Relaxed crystal structures

BaMgSn (P4/nmm), relaxed in r2SCAN:
{"group": "P4/nmm", "origin": 2, "cell": {"a": 4.938, "c": 8.183}, "sites": [["Mg", "2a", 0.75, 0.25, 0], ["Sn", "2c", 0.25, 0.25, 0.211], ["Ba", "2c", 0.25, 0.25, 0.6684]]}

MgPdAg (P4mm), relaxed in r2SCAN:
{"group": "P4mm", "cell": {"a": 3.049, "c": 10.575}, "sites": [["Mg", "1a", 0, 0, 0], ["Pd", "1b", 0.5, 0.5, 0.1573], ["Mg", "1a", 0, 0, 0.3173], ["Pd", "1b", 0.5, 0.5, 0.4676], ["Ag", "1a", 0, 0, 0.6403], ["Ag", "1b", 0.5, 0.5, 0.8188]]}

MgPdCd (I4mm), relaxed in r2SCAN:
{"group": "I4mm", "cell": {"a": 3.313, "c": 9.614}, "sites": [["Pd", "2a", 0, 0, 0], ["Mg", "2a", 0, 0, 0.6413], ["Cd", "2a", 0, 0, 0.3322]]}

MgPdAg (Cmmm), relaxed in r2SCAN:
{"group": "Cmmm", "cell": {"a": 12.705, "b": 4.095, "c": 3.758}, "sites": [["Ag", "2a", 0, 0, 0], ["Ag", "2c", 0.5, 0, 0.5], ["Mg", "4g", 0.3329, 0, 0], ["Pd", "4h", 0.1696, 0, 0.5]]}

NaMgPt (F-43m), relaxed in r2SCAN:
{"group": "F-43m", "cell": {"a": 6.393}, "sites": [["Mg", "4a", 0, 0, 0], ["Pt", "4c", 0.25, 0.25, 0.25], ["Na", "4b", 0.5, 0.5, 0.5]]}

LiMgPt (F-43m), relaxed in r2SCAN:
{"group": "F-43m", "cell": {"a": 6.074}, "sites": [["Mg", "4a", 0, 0, 0], ["Pt", "4c", 0.25, 0.25, 0.25], ["Li", "4b", 0.5, 0.5, 0.5]]}

MgPdGa (P63/mmc), relaxed in r2SCAN:
{"group": "P6_3/mmc", "cell": {"a": 4.397, "c": 5.791}, "sites": [["Mg", "2a", 0, 0, 0], ["Pd", "2c", "1/3", "2/3", 0.25], ["Ga", "2d", "1/3", "2/3", 0.75]]}

MgRhCd (I4mm), relaxed in r2SCAN:
{"group": "I4mm", "cell": {"a": 3.214, "c": 9.835}, "sites": [["Rh", "2a", 0, 0, 0], ["Mg", "2a", 0, 0, 0.6378], ["Cd", "2a", 0, 0, 0.3345]]}

MgPdAg (P63/mmc), relaxed in r2SCAN:
{"group": "P6_3/mmc", "cell": {"a": 4.542, "c": 5.523}, "sites": [["Ag", "2a", 0, 0, 0], ["Pd", "2c", "1/3", "2/3", 0.25], ["Mg", "2d", "1/3", "2/3", 0.75]]}

MgPdPt (Imm2), relaxed in r2SCAN:
{"group": "Imm2", "cell": {"a": 2.836, "b": 3.824, "c": 8.587}, "sites": [["Mg", "2a", 0, 0, 0], ["Pd", "2a", 0, 0, 0.3347], ["Pt", "2a", 0, 0, 0.6604]]}
